Relaxed structures from a DFT study of Te at the Σ5 (210)[001] symmetric tilt grain boundary in fcc Cu

They can include metastable forms and reference structures, such as a clean host or a free molecule. Learned potentials proposed many of the starting structures, and made any amorphous part.

A periodic cell (Cu179Te), relaxed in r2SCAN with the first 30 atoms held:
180
Lattice="10.727 0 0 3.5757 7.9954 0 0 0 24.6857" pbc="T T T"
Cu 2.682 3.903 0
Cu 6.257 3.903 0
Cu 9.833 3.903 0
Cu 4.47 7.901 0
Cu 8.045 7.901 0
Cu 11.621 7.901 0
Cu 4.47 2.358 1.133
Cu 8.045 2.358 1.133
Cu 11.621 2.358 1.133
Cu 6.257 6.355 1.133
Cu 9.833 6.355 1.133
Cu 13.409 6.355 1.133
Cu 2.682 0.771 1.672
Cu 6.257 0.771 1.672
Cu 9.833 0.771 1.672
Cu 4.47 4.769 1.672
Cu 8.045 4.769 1.672
Cu 11.621 4.769 1.672
Cu 2.682 0.771 23.013
Cu 6.257 0.771 23.013
Cu 9.833 0.771 23.013
Cu 4.47 4.769 23.013
Cu 8.045 4.769 23.013
Cu 11.621 4.769 23.013
Cu 4.47 2.358 23.553
Cu 8.045 2.358 23.553
Cu 11.621 2.358 23.553
Cu 6.257 6.355 23.553
Cu 9.833 6.355 23.553
Cu 13.409 6.355 23.553
Cu 2.681 3.198 2.553
Cu 6.259 3.198 2.555
Cu 9.833 3.198 2.555
Cu 4.469 7.197 2.553
Cu 8.045 7.195 2.552
Cu 11.622 7.197 2.553
Cu 0.892 1.555 3.394
Cu 4.471 1.556 3.393
Cu 8.045 1.554 3.396
Cu 2.681 5.552 3.391
Cu 6.256 5.551 3.393
Cu 9.834 5.552 3.395
Cu 4.469 3.965 4.139
Cu 8.045 3.965 4.148
Cu 11.62 3.964 4.146
Cu 6.256 7.963 4.136
Cu 9.834 7.963 4.137
Cu 13.408 7.964 4.143
Cu 2.681 2.362 4.948
Cu 4.467 6.36 4.946
Cu 8.044 6.36 4.949
Cu 11.624 6.36 4.949
Cu 6.259 2.361 4.952
Cu 9.831 2.359 4.954
Cu 0.892 0.75 5.758
Cu 4.469 0.748 5.751
Cu 8.045 0.747 5.764
Cu 2.683 4.75 5.757
Cu 6.254 4.747 5.756
Cu 9.833 4.749 5.76
Cu 4.47 3.15 6.531
Cu 8.044 3.143 6.544
Cu 11.62 3.149 6.542
Cu 6.252 7.144 6.529
Cu 9.835 7.144 6.527
Cu 13.41 7.145 6.537
Cu 2.69 1.542 7.327
Cu 6.244 1.529 7.34
Cu 4.471 5.541 7.34
Cu 8.039 5.535 7.334
Cu 11.623 5.542 7.344
Cu 9.833 1.533 7.354
Cu 9.829 3.936 8.143
Cu 8.036 7.926 8.132
Cu 2.692 3.942 8.153
Cu 6.25 3.936 8.151
Cu 4.476 7.941 8.155
Cu 11.619 7.935 8.168
Cu 7.989 2.33 8.905
Cu 11.669 2.346 8.901
Cu 4.471 2.355 8.913
Cu 6.251 6.352 8.91
Cu 9.821 6.359 8.893
Cu 13.425 6.351 8.911
Cu 2.713 0.725 9.713
Cu 6.206 0.691 9.747
Cu 4.478 4.73 9.745
Cu 8.004 4.763 9.728
Cu 11.653 4.776 9.735
Cu 9.847 0.673 9.763
Cu 2.719 3.19 10.634
Cu 6.216 3.162 10.639
Cu 4.498 7.145 10.625
Cu 11.65 7.145 10.638
Cu 7.986 7.177 10.635
Te 9.836 3.16 10.96
Cu 1.036 1.481 11.214
Cu 7.918 1.469 11.212
Cu 4.448 1.575 11.213
Cu 2.722 5.591 11.212
Cu 6.239 5.567 11.216
Cu 9.805 5.744 11.222
Cu 2.695 0.015 12.37
Cu 6.217 0.028 12.369
Cu 4.472 4.024 12.354
Cu 13.435 7.992 12.358
Cu 7.898 4.124 12.466
Cu 11.77 4.146 12.458
Cu 0.918 1.634 13.497
Cu 4.466 1.596 13.487
Cu 8.021 1.615 13.494
Cu 2.735 5.628 13.499
Cu 6.207 5.624 13.499
Cu 9.83 5.617 13.51
Cu 8.03 7.18 14.047
Cu 11.63 7.197 14.019
Cu 2.715 3.204 14.077
Cu 6.222 3.196 14.079
Cu 9.83 3.213 14.097
Cu 4.474 7.231 14.063
Cu 2.69 0.764 14.936
Cu 6.249 0.75 14.927
Cu 9.83 0.772 14.912
Cu 8.023 4.775 14.946
Cu 11.642 4.782 14.94
Cu 4.469 4.775 14.962
Cu 4.469 2.398 15.772
Cu 8.037 2.406 15.765
Cu 11.626 2.411 15.767
Cu 6.249 6.407 15.779
Cu 9.835 6.4 15.775
Cu 13.412 6.411 15.774
Cu 2.686 3.985 16.54
Cu 6.251 3.984 16.54
Cu 9.834 3.992 16.527
Cu 4.467 7.991 16.528
Cu 8.046 7.975 16.526
Cu 11.621 7.98 16.511
Cu 2.683 1.583 17.332
Cu 6.258 1.581 17.327
Cu 9.831 1.587 17.324
Cu 4.467 5.589 17.347
Cu 8.042 5.585 17.336
Cu 11.625 5.586 17.337
Cu 8.046 3.189 18.142
Cu 11.619 3.189 18.144
Cu 9.835 7.185 18.147
Cu 13.407 7.191 18.146
Cu 4.469 3.186 18.151
Cu 6.256 7.187 18.152
Cu 0.893 0.788 18.918
Cu 4.471 0.785 18.915
Cu 8.044 0.785 18.913
Cu 2.681 4.785 18.924
Cu 6.258 4.784 18.924
Cu 9.832 4.785 18.918
Cu 2.68 2.39 19.73
Cu 6.259 2.388 19.728
Cu 9.832 2.39 19.729
Cu 4.468 6.391 19.737
Cu 8.046 6.388 19.733
Cu 11.621 6.388 19.732
Cu 4.469 3.987 20.541
Cu 8.046 3.987 20.538
Cu 11.62 3.988 20.539
Cu 6.259 7.988 20.541
Cu 9.833 7.985 20.541
Cu 13.408 7.986 20.54
Cu 0.893 1.569 21.289
Cu 4.47 1.569 21.287
Cu 8.046 1.568 21.288
Cu 2.682 5.567 21.292
Cu 6.258 5.567 21.291
Cu 9.834 5.566 21.289
Cu 2.682 3.207 22.129
Cu 6.258 3.207 22.129
Cu 9.833 3.207 22.13
Cu 4.47 7.206 22.132
Cu 8.046 7.205 22.131
Cu 11.621 7.205 22.13

A periodic cell (Cu179Te), relaxed in r2SCAN with the first 30 atoms held:
180
Lattice="10.727 0 0 3.5757 7.9954 0 0 0 24.6857" pbc="T T T"
Cu 2.682 3.903 0
Cu 6.257 3.903 0
Cu 9.833 3.903 0
Cu 4.47 7.901 0
Cu 8.045 7.901 0
Cu 11.621 7.901 0
Cu 4.47 2.358 1.133
Cu 8.045 2.358 1.133
Cu 11.621 2.358 1.133
Cu 6.257 6.355 1.133
Cu 9.833 6.355 1.133
Cu 13.409 6.355 1.133
Cu 2.682 0.771 1.672
Cu 6.257 0.771 1.672
Cu 9.833 0.771 1.672
Cu 4.47 4.769 1.672
Cu 8.045 4.769 1.672
Cu 11.621 4.769 1.672
Cu 2.682 0.771 23.013
Cu 6.257 0.771 23.013
Cu 9.833 0.771 23.013
Cu 4.47 4.769 23.013
Cu 8.045 4.769 23.013
Cu 11.621 4.769 23.013
Cu 4.47 2.358 23.553
Cu 8.045 2.358 23.553
Cu 11.621 2.358 23.553
Cu 6.257 6.355 23.553
Cu 9.833 6.355 23.553
Cu 13.409 6.355 23.553
Cu 2.683 3.202 2.554
Cu 6.257 3.206 2.552
Cu 9.833 3.203 2.552
Cu 4.468 7.199 2.558
Cu 8.045 7.2 2.555
Cu 11.623 7.2 2.555
Cu 0.891 1.559 3.393
Cu 4.472 1.559 3.393
Cu 8.045 1.562 3.39
Cu 2.68 5.556 3.395
Cu 6.254 5.56 3.396
Cu 9.838 5.558 3.393
Cu 4.468 3.974 4.146
Cu 8.045 3.978 4.138
Cu 11.622 3.971 4.143
Cu 6.255 7.97 4.144
Cu 9.837 7.969 4.142
Cu 13.407 7.97 4.143
Cu 2.681 2.372 4.942
Cu 6.26 2.376 4.944
Cu 9.831 2.376 4.944
Cu 8.048 6.37 4.949
Cu 4.462 6.366 4.957
Cu 11.624 6.367 4.956
Cu 0.885 0.767 5.761
Cu 4.476 0.765 5.76
Cu 8.046 0.769 5.755
Cu 2.677 4.755 5.768
Cu 6.255 4.763 5.761
Cu 9.838 4.764 5.757
Cu 4.472 3.167 6.541
Cu 8.047 3.173 6.527
Cu 11.616 3.167 6.541
Cu 6.252 7.155 6.526
Cu 9.847 7.16 6.535
Cu 13.398 7.154 6.541
Cu 2.682 1.582 7.312
Cu 6.274 1.572 7.344
Cu 9.816 1.569 7.343
Cu 8.057 5.571 7.341
Cu 4.454 5.548 7.362
Cu 11.621 5.557 7.36
Cu 9.818 3.991 8.145
Cu 4.408 7.94 8.135
Cu 8.102 7.946 8.133
Cu 2.677 3.969 8.182
Cu 6.28 3.985 8.151
Cu 11.624 7.962 8.151
Cu 4.548 2.449 8.925
Cu 8.053 2.41 8.919
Cu 11.537 2.421 8.92
Cu 6.243 6.322 8.903
Cu 9.855 6.396 8.944
Cu 13.394 6.375 8.952
Cu 6.308 0.777 9.754
Cu 9.779 0.751 9.764
Cu 11.612 4.738 9.763
Cu 4.452 4.774 9.814
Cu 8.072 4.832 9.762
Te 2.69 0.752 9.912
Cu 9.763 3.245 10.619
Cu 6.345 3.284 10.615
Cu 11.606 7.216 10.655
Cu 2.677 3.253 10.78
Cu 4.355 7.149 10.829
Cu 8.177 7.186 10.826
Cu 8.039 1.638 11.238
Cu 2.592 5.604 11.245
Cu 6.28 5.632 11.232
Cu 9.895 5.594 11.243
Cu 4.686 1.74 11.287
Cu 11.423 1.692 11.283
Cu 6.324 0.064 12.408
Cu 9.761 0.054 12.401
Cu 11.579 4.03 12.383
Cu 4.497 4.093 12.366
Cu 8.062 4.075 12.367
Cu 6.256 7.979 12.521
Cu 0.89 1.563 13.534
Cu 4.467 1.562 13.531
Cu 8.045 1.601 13.513
Cu 2.667 5.57 13.508
Cu 6.262 5.583 13.505
Cu 9.84 5.581 13.511
Cu 2.683 3.162 14.019
Cu 6.251 3.174 14.038
Cu 9.833 3.17 14.057
Cu 4.441 7.156 14.051
Cu 8.07 7.163 14.058
Cu 11.619 7.169 14.077
Cu 4.465 4.734 14.931
Cu 8.046 4.733 14.934
Cu 11.62 4.73 14.941
Cu 2.679 0.741 14.966
Cu 6.267 0.747 14.955
Cu 9.819 0.744 14.955
Cu 4.468 2.381 15.782
Cu 8.043 2.383 15.783
Cu 11.62 2.381 15.785
Cu 6.257 6.375 15.772
Cu 9.833 6.375 15.779
Cu 13.406 6.375 15.776
Cu 2.682 3.956 16.52
Cu 6.254 3.961 16.521
Cu 9.832 3.96 16.531
Cu 4.464 7.957 16.529
Cu 8.049 7.958 16.531
Cu 11.62 7.957 16.544
Cu 2.681 1.566 17.344
Cu 6.257 1.567 17.343
Cu 9.831 1.566 17.344
Cu 4.468 5.56 17.333
Cu 8.044 5.56 17.334
Cu 11.621 5.56 17.336
Cu 6.256 7.169 18.145
Cu 4.469 3.172 18.15
Cu 8.043 3.172 18.151
Cu 11.621 3.171 18.153
Cu 9.832 7.167 18.153
Cu 13.409 7.166 18.151
Cu 0.894 0.77 18.922
Cu 4.47 0.77 18.922
Cu 8.044 0.771 18.926
Cu 2.682 4.767 18.918
Cu 6.256 4.768 18.918
Cu 9.833 4.769 18.92
Cu 2.683 2.377 19.734
Cu 6.256 2.378 19.736
Cu 9.832 2.379 19.736
Cu 4.47 6.374 19.733
Cu 8.043 6.374 19.732
Cu 11.621 6.374 19.733
Cu 4.469 3.977 20.542
Cu 8.045 3.978 20.542
Cu 11.621 3.978 20.542
Cu 6.257 7.975 20.54
Cu 9.832 7.975 20.543
Cu 13.408 7.976 20.542
Cu 0.895 1.562 21.29
Cu 4.469 1.561 21.292
Cu 8.045 1.562 21.292
Cu 2.683 5.56 21.289
Cu 6.257 5.559 21.289
Cu 9.833 5.559 21.29
Cu 2.682 3.204 22.13
Cu 6.258 3.204 22.131
Cu 9.833 3.204 22.132
Cu 4.47 7.202 22.131
Cu 8.044 7.2 22.131
Cu 11.621 7.2 22.131

A periodic cell (Cu179Te), relaxed in r2SCAN with the first 30 atoms held:
180
Lattice="10.727 0 0 3.5757 7.9954 0 0 0 24.6857" pbc="T T T"
Cu 2.682 3.903 0
Cu 6.257 3.903 0
Cu 9.833 3.903 0
Cu 4.47 7.901 0
Cu 8.045 7.901 0
Cu 11.621 7.901 0
Cu 4.47 2.358 1.133
Cu 8.045 2.358 1.133
Cu 11.621 2.358 1.133
Cu 6.257 6.355 1.133
Cu 9.833 6.355 1.133
Cu 13.409 6.355 1.133
Cu 2.682 0.771 1.672
Cu 6.257 0.771 1.672
Cu 9.833 0.771 1.672
Cu 4.47 4.769 1.672
Cu 8.045 4.769 1.672
Cu 11.621 4.769 1.672
Cu 2.682 0.771 23.013
Cu 6.257 0.771 23.013
Cu 9.833 0.771 23.013
Cu 4.47 4.769 23.013
Cu 8.045 4.769 23.013
Cu 11.621 4.769 23.013
Cu 4.47 2.358 23.553
Cu 8.045 2.358 23.553
Cu 11.621 2.358 23.553
Cu 6.257 6.355 23.553
Cu 9.833 6.355 23.553
Cu 13.409 6.355 23.553
Cu 2.686 3.196 2.553
Cu 6.257 3.197 2.55
Cu 9.829 3.194 2.553
Cu 4.47 7.197 2.557
Cu 8.046 7.193 2.552
Cu 11.621 7.19 2.555
Cu 0.891 1.549 3.395
Cu 4.477 1.547 3.391
Cu 8.04 1.545 3.391
Cu 9.827 5.546 3.39
Cu 2.688 5.551 3.392
Cu 6.257 5.55 3.393
Cu 4.477 3.961 4.139
Cu 8.037 3.958 4.138
Cu 11.62 3.965 4.119
Cu 9.833 7.947 4.142
Cu 6.262 7.957 4.144
Cu 13.403 7.952 4.147
Cu 2.696 2.354 4.943
Cu 6.259 2.353 4.949
Cu 9.816 2.352 4.946
Cu 11.616 6.343 4.953
Cu 4.475 6.351 4.954
Cu 8.043 6.351 4.951
Cu 0.894 0.731 5.751
Cu 4.487 0.737 5.755
Cu 8.025 0.728 5.76
Cu 2.693 4.748 5.756
Cu 6.262 4.743 5.763
Cu 9.816 4.748 5.752
Cu 4.491 3.143 6.543
Cu 8.027 3.14 6.545
Cu 11.618 3.17 6.45
Cu 6.268 7.138 6.544
Cu 13.405 7.129 6.545
Cu 9.826 7.134 6.551
Cu 2.746 1.519 7.317
Cu 9.764 1.504 7.321
Cu 6.257 1.536 7.363
Cu 4.495 5.535 7.357
Cu 8.031 5.547 7.357
Cu 11.611 5.553 7.352
Cu 2.754 4 8.147
Cu 9.755 3.994 8.141
Cu 6.265 3.945 8.182
Cu 4.477 7.861 8.163
Cu 8.052 7.937 8.174
Cu 11.605 7.925 8.188
Cu 6.277 6.346 8.945
Cu 9.816 6.359 8.948
Cu 13.407 6.358 8.94
Cu 4.494 2.369 8.956
Cu 8.022 2.353 8.96
Te 11.615 2.385 8.991
Cu 2.76 0.666 9.841
Cu 6.249 0.718 9.763
Cu 4.474 4.736 9.802
Cu 8.052 4.711 9.797
Cu 11.612 4.824 9.828
Cu 9.757 0.65 9.863
Cu 6.253 3.195 10.667
Cu 4.489 7.138 10.709
Cu 8.072 7.157 10.691
Cu 11.573 7.156 10.728
Cu 9.759 3.142 10.938
Cu 2.761 3.184 10.908
Cu 4.537 1.568 11.241
Cu 7.957 1.559 11.244
Cu 2.687 5.617 11.234
Cu 6.284 5.598 11.232
Cu 9.8 5.568 11.246
Cu 0.91 1.503 11.327
Cu 6.24 0.029 12.397
Cu 2.718 0.057 12.388
Cu 9.812 0.062 12.388
Cu 4.53 4.097 12.396
Cu 7.982 4.075 12.406
Cu 11.624 4.109 12.416
Cu 4.475 1.627 13.505
Cu 8.035 1.62 13.505
Cu 2.693 5.628 13.502
Cu 6.258 5.634 13.507
Cu 9.819 5.62 13.511
Cu 0.895 1.642 13.553
Cu 2.697 3.219 14.034
Cu 9.819 3.213 14.032
Cu 4.472 7.218 14.043
Cu 11.618 7.199 14.049
Cu 6.254 3.21 14.076
Cu 8.043 7.208 14.067
Cu 2.69 0.779 14.943
Cu 6.257 0.772 14.938
Cu 9.823 0.776 14.94
Cu 4.473 4.782 14.941
Cu 8.039 4.775 14.946
Cu 11.622 4.772 14.936
Cu 4.469 2.414 15.775
Cu 8.044 2.411 15.774
Cu 11.62 2.421 15.793
Cu 6.255 6.414 15.777
Cu 9.834 6.408 15.777
Cu 13.408 6.41 15.77
Cu 2.684 3.993 16.522
Cu 6.256 3.992 16.534
Cu 9.831 3.99 16.523
Cu 4.467 7.992 16.521
Cu 8.049 7.989 16.533
Cu 11.618 7.987 16.527
Cu 2.684 1.592 17.338
Cu 6.257 1.591 17.335
Cu 9.831 1.592 17.339
Cu 4.468 5.592 17.337
Cu 8.044 5.59 17.337
Cu 11.622 5.587 17.335
Cu 4.468 3.194 18.148
Cu 8.044 3.194 18.148
Cu 6.257 7.193 18.147
Cu 13.407 7.191 18.145
Cu 11.622 3.197 18.152
Cu 9.833 7.189 18.15
Cu 0.894 0.79 18.918
Cu 4.471 0.79 18.921
Cu 8.044 0.789 18.92
Cu 2.683 4.787 18.918
Cu 6.256 4.789 18.921
Cu 9.833 4.787 18.917
Cu 2.682 2.393 19.734
Cu 6.257 2.393 19.732
Cu 9.833 2.394 19.733
Cu 4.469 6.392 19.733
Cu 8.044 6.392 19.733
Cu 11.622 6.39 19.733
Cu 4.47 3.99 20.541
Cu 8.045 3.991 20.54
Cu 11.621 3.99 20.541
Cu 6.257 7.988 20.541
Cu 9.834 7.987 20.543
Cu 13.408 7.987 20.54
Cu 0.893 1.571 21.29
Cu 4.471 1.57 21.291
Cu 8.045 1.571 21.29
Cu 2.683 5.568 21.289
Cu 6.257 5.569 21.29
Cu 9.834 5.567 21.289
Cu 2.682 3.208 22.131
Cu 6.258 3.209 22.131
Cu 9.833 3.209 22.131
Cu 4.469 7.207 22.131
Cu 8.045 7.206 22.132
Cu 11.622 7.206 22.132

A slab (Cu180Te), relaxed in r2SCAN with the first 30 atoms held:
181
Lattice="10.727 0 0 3.5757 7.9954 0 0 0 36.25" pbc="T T F"
Cu 2.678 0.809 16.051
Cu 6.254 0.809 16.051
Cu 9.829 0.809 16.051
Cu 4.466 4.806 16.051
Cu 8.042 4.806 16.051
Cu 11.617 4.806 16.051
Cu 4.466 2.399 16.594
Cu 8.042 2.399 16.594
Cu 11.617 2.399 16.594
Cu 6.254 6.396 16.594
Cu 9.829 6.396 16.594
Cu 13.405 6.396 16.594
Cu 2.678 3.949 17.728
Cu 6.254 3.949 17.728
Cu 9.829 3.949 17.728
Cu 4.466 7.947 17.728
Cu 8.042 7.947 17.728
Cu 11.617 7.947 17.728
Cu 4.466 2.401 18.861
Cu 8.042 2.401 18.861
Cu 11.617 2.401 18.861
Cu 6.254 6.399 18.861
Cu 9.829 6.399 18.861
Cu 13.405 6.399 18.861
Cu 2.678 0.811 19.405
Cu 6.254 0.811 19.405
Cu 9.829 0.811 19.405
Cu 4.466 4.809 19.405
Cu 8.042 4.809 19.405
Cu 11.617 4.809 19.405
Cu 0.887 1.621 6.49
Cu 4.463 1.621 6.49
Cu 8.039 1.62 6.49
Cu 2.675 5.618 6.489
Cu 6.25 5.619 6.489
Cu 9.826 5.618 6.489
Cu 2.675 3.202 7.163
Cu 6.251 3.203 7.163
Cu 9.826 3.202 7.164
Cu 4.462 7.2 7.163
Cu 8.039 7.2 7.163
Cu 11.614 7.2 7.163
Cu 2.675 0.787 7.912
Cu 6.251 0.787 7.912
Cu 9.826 0.787 7.912
Cu 4.463 4.785 7.912
Cu 8.038 4.785 7.912
Cu 11.614 4.784 7.911
Cu 4.463 2.421 8.767
Cu 8.039 2.421 8.767
Cu 11.614 2.421 8.767
Cu 6.251 6.419 8.766
Cu 9.827 6.418 8.766
Cu 13.402 6.418 8.767
Cu 0.888 0.016 9.559
Cu 4.464 0.016 9.56
Cu 8.039 0.017 9.56
Cu 2.676 4.014 9.56
Cu 6.252 4.014 9.56
Cu 9.827 4.014 9.56
Cu 11.616 5.603 10.349
Cu 2.677 1.606 10.35
Cu 6.253 1.605 10.351
Cu 9.828 1.606 10.35
Cu 4.465 5.604 10.35
Cu 8.04 5.603 10.35
Cu 4.465 3.205 11.157
Cu 8.04 3.205 11.158
Cu 11.616 3.205 11.157
Cu 6.253 7.203 11.157
Cu 9.828 7.203 11.158
Cu 13.404 7.203 11.157
Cu 0.889 0.811 11.951
Cu 4.465 0.81 11.952
Cu 8.041 0.811 11.953
Cu 2.677 4.809 11.952
Cu 6.253 4.808 11.952
Cu 9.828 4.808 11.952
Cu 2.677 2.417 12.757
Cu 6.253 2.416 12.757
Cu 9.828 2.416 12.756
Cu 4.465 6.414 12.757
Cu 8.04 6.414 12.757
Cu 11.616 6.414 12.756
Cu 2.677 0.017 13.564
Cu 6.253 0.017 13.564
Cu 9.829 0.017 13.564
Cu 4.465 4.014 13.564
Cu 8.041 4.015 13.565
Cu 11.616 4.015 13.563
Cu 0.89 1.601 14.327
Cu 4.465 1.601 14.327
Cu 8.041 1.602 14.327
Cu 2.677 5.599 14.327
Cu 6.253 5.599 14.327
Cu 9.829 5.599 14.326
Cu 2.678 3.241 15.162
Cu 6.254 3.241 15.162
Cu 9.83 3.241 15.162
Cu 4.466 7.238 15.162
Cu 8.042 7.239 15.162
Cu 11.617 7.239 15.162
Cu 2.678 3.24 20.292
Cu 6.256 3.241 20.291
Cu 9.828 3.241 20.295
Cu 4.465 7.238 20.293
Cu 8.043 7.239 20.295
Cu 11.616 7.239 20.292
Cu 0.887 1.601 21.133
Cu 4.467 1.6 21.133
Cu 8.041 1.602 21.135
Cu 2.676 5.601 21.131
Cu 6.255 5.599 21.131
Cu 9.828 5.6 21.135
Cu 2.675 0.017 21.884
Cu 6.255 0.018 21.89
Cu 9.827 0.018 21.888
Cu 4.465 4.015 21.88
Cu 8.04 4.018 21.89
Cu 11.616 4.015 21.885
Cu 2.676 2.415 22.698
Cu 6.252 2.419 22.699
Cu 9.827 2.418 22.705
Cu 4.463 6.416 22.701
Cu 8.04 6.418 22.704
Cu 11.615 6.416 22.702
Cu 0.887 0.813 23.51
Cu 4.463 0.808 23.507
Cu 8.041 0.809 23.514
Cu 2.676 4.807 23.499
Cu 6.247 4.811 23.504
Cu 9.831 4.807 23.513
Cu 4.462 3.21 24.286
Cu 8.037 3.208 24.292
Cu 11.618 3.21 24.296
Cu 6.252 7.212 24.293
Cu 9.825 7.207 24.297
Cu 13.404 7.209 24.296
Cu 2.678 1.608 25.102
Cu 6.248 1.606 25.098
Cu 9.825 1.606 25.108
Cu 4.46 5.607 25.104
Cu 8.035 5.602 25.096
Cu 11.62 5.608 25.104
Cu 0.89 0.006 25.907
Cu 4.462 0.004 25.914
Cu 8.033 0 25.912
Cu 2.677 4.006 25.895
Cu 6.247 4 25.892
Cu 9.826 3.998 25.904
Cu 4.46 2.412 26.687
Cu 8.03 2.406 26.702
Cu 11.62 2.404 26.703
Cu 6.247 6.413 26.685
Cu 9.824 6.403 26.687
Cu 13.403 6.416 26.698
Cu 2.66 0.82 27.506
Cu 6.256 0.82 27.501
Cu 9.827 0.798 27.488
Cu 4.463 4.817 27.481
Cu 8.025 4.81 27.49
Cu 11.621 4.814 27.492
Cu 2.673 3.206 28.33
Cu 6.242 3.192 28.336
Cu 9.827 3.204 28.27
Cu 8.033 7.176 28.326
Cu 4.46 7.162 28.357
Cu 11.614 7.178 28.352
Cu 0.924 1.588 29.129
Cu 4.451 1.61 29.08
Cu 8.005 1.589 29.124
Cu 2.649 5.61 29.099
Cu 6.274 5.578 29.089
Cu 9.82 5.623 29.066
Cu 6.213 0.007 29.775
Cu 9.828 0.014 29.833
Cu 4.454 4.034 29.76
Cu 8.051 4.003 29.817
Cu 11.601 4.015 29.817
Cu 6.278 7.977 29.775
Te 9.83 2.405 30.985

A slab (Cu179Te), relaxed in r2SCAN with the first 30 atoms held:
180
Lattice="10.727 0 0 3.5757 7.9954 0 0 0 36.25" pbc="T T F"
Cu 2.678 0.809 16.051
Cu 6.254 0.809 16.051
Cu 9.829 0.809 16.051
Cu 4.466 4.806 16.051
Cu 8.042 4.806 16.051
Cu 11.617 4.806 16.051
Cu 4.466 2.399 16.594
Cu 8.042 2.399 16.594
Cu 11.617 2.399 16.594
Cu 6.254 6.396 16.594
Cu 9.829 6.396 16.594
Cu 13.405 6.396 16.594
Cu 2.678 3.949 17.728
Cu 6.254 3.949 17.728
Cu 9.829 3.949 17.728
Cu 4.466 7.947 17.728
Cu 8.042 7.947 17.728
Cu 11.617 7.947 17.728
Cu 4.466 2.401 18.861
Cu 8.042 2.401 18.861
Cu 11.617 2.401 18.861
Cu 6.254 6.399 18.861
Cu 9.829 6.399 18.861
Cu 13.405 6.399 18.861
Cu 2.678 0.811 19.405
Cu 6.254 0.811 19.405
Cu 9.829 0.811 19.405
Cu 4.466 4.809 19.405
Cu 8.042 4.809 19.405
Cu 11.617 4.809 19.405
Te 2.681 0.028 5.268
Cu 0.899 1.607 6.442
Cu 4.455 1.618 6.442
Cu 6.255 5.624 6.426
Cu 8.031 1.636 6.498
Cu 2.64 5.606 6.484
Cu 9.853 5.581 6.482
Cu 4.432 7.19 7.128
Cu 8.076 7.19 7.124
Cu 2.671 3.226 7.185
Cu 6.229 3.217 7.153
Cu 9.848 3.183 7.163
Cu 11.603 7.208 7.172
Cu 6.251 0.81 7.928
Cu 9.819 0.795 7.922
Cu 4.466 4.784 7.904
Cu 8.036 4.771 7.901
Cu 11.609 4.78 7.929
Cu 2.677 0.81 7.989
Cu 4.472 2.42 8.764
Cu 8.04 2.423 8.774
Cu 11.602 2.416 8.766
Cu 6.253 6.401 8.769
Cu 9.812 6.421 8.75
Cu 13.411 6.422 8.755
Cu 0.879 0.009 9.553
Cu 4.472 0.008 9.553
Cu 8.038 0.015 9.567
Cu 2.674 4.005 9.564
Cu 6.254 4.02 9.556
Cu 9.823 4.017 9.568
Cu 4.459 5.601 10.343
Cu 8.043 5.608 10.348
Cu 11.615 5.606 10.34
Cu 2.676 1.606 10.351
Cu 6.254 1.612 10.36
Cu 9.824 1.606 10.363
Cu 4.47 3.211 11.157
Cu 8.038 3.21 11.157
Cu 11.611 3.206 11.164
Cu 6.251 7.206 11.154
Cu 9.831 7.207 11.158
Cu 13.401 7.204 11.162
Cu 4.467 0.812 11.949
Cu 2.674 4.809 11.946
Cu 6.254 4.812 11.949
Cu 0.887 0.81 11.953
Cu 8.038 0.812 11.958
Cu 9.829 4.815 11.951
Cu 4.466 6.414 12.75
Cu 2.68 2.418 12.751
Cu 6.253 2.418 12.766
Cu 9.824 2.422 12.76
Cu 8.039 6.418 12.753
Cu 11.615 6.413 12.756
Cu 2.677 0.019 13.562
Cu 6.252 0.015 13.569
Cu 9.829 0.02 13.568
Cu 4.466 4.017 13.564
Cu 8.04 4.016 13.566
Cu 11.617 4.018 13.563
Cu 0.89 1.605 14.324
Cu 4.464 1.601 14.327
Cu 8.04 1.6 14.33
Cu 2.681 5.599 14.322
Cu 6.253 5.601 14.324
Cu 9.825 5.598 14.328
Cu 2.678 3.24 15.159
Cu 6.254 3.244 15.166
Cu 9.83 3.24 15.164
Cu 4.466 7.239 15.16
Cu 8.04 7.238 15.161
Cu 11.617 7.235 15.161
Cu 2.678 3.24 20.293
Cu 6.254 3.239 20.296
Cu 9.83 3.241 20.295
Cu 4.466 7.239 20.293
Cu 8.041 7.238 20.293
Cu 11.617 7.24 20.295
Cu 0.89 1.602 21.133
Cu 4.464 1.602 21.132
Cu 8.041 1.602 21.134
Cu 2.677 5.6 21.131
Cu 6.252 5.599 21.13
Cu 9.83 5.6 21.133
Cu 2.677 0.018 21.887
Cu 6.251 0.018 21.887
Cu 9.828 0.018 21.887
Cu 4.463 4.015 21.884
Cu 8.041 4.015 21.885
Cu 11.617 4.016 21.886
Cu 2.675 2.417 22.704
Cu 6.25 2.415 22.706
Cu 9.829 2.416 22.704
Cu 4.465 6.417 22.7
Cu 8.038 6.414 22.7
Cu 11.615 6.417 22.703
Cu 0.891 0.81 23.508
Cu 4.461 0.809 23.507
Cu 8.039 0.809 23.509
Cu 2.677 4.811 23.505
Cu 6.251 4.805 23.503
Cu 9.826 4.808 23.506
Cu 4.462 3.209 24.292
Cu 8.039 3.208 24.29
Cu 11.617 3.211 24.295
Cu 6.252 7.206 24.296
Cu 9.823 7.208 24.293
Cu 13.407 7.21 24.293
Cu 2.676 1.604 25.11
Cu 6.244 1.605 25.107
Cu 9.832 1.606 25.106
Cu 4.468 5.607 25.099
Cu 8.034 5.603 25.102
Cu 11.614 5.608 25.098
Cu 0.896 0.006 25.909
Cu 4.452 0.006 25.91
Cu 8.038 0.006 25.905
Cu 2.677 4.007 25.899
Cu 6.247 4 25.903
Cu 9.826 4.001 25.903
Cu 4.449 2.413 26.695
Cu 8.037 2.415 26.69
Cu 11.625 2.414 26.694
Cu 6.249 6.424 26.706
Cu 9.821 6.413 26.688
Cu 13.405 6.416 26.688
Cu 6.244 0.814 27.487
Cu 9.832 0.819 27.487
Cu 4.457 4.822 27.483
Cu 8.038 4.82 27.486
Cu 11.614 4.82 27.48
Cu 2.671 0.793 27.557
Cu 2.671 3.182 28.336
Cu 6.25 3.175 28.339
Cu 9.824 3.195 28.337
Cu 4.492 7.198 28.35
Cu 8.004 7.195 28.349
Cu 11.613 7.175 28.328
Cu 6.245 5.572 29.041
Cu 0.873 1.613 29.061
Cu 4.466 1.603 29.059
Cu 8.042 1.606 29.079
Cu 2.687 5.608 29.078
Cu 9.813 5.611 29.081
Cu 6.263 0.02 29.748
Cu 9.812 0.016 29.749
Cu 4.457 4.012 29.758
Cu 8.036 4.018 29.762
Cu 11.616 4.033 29.757
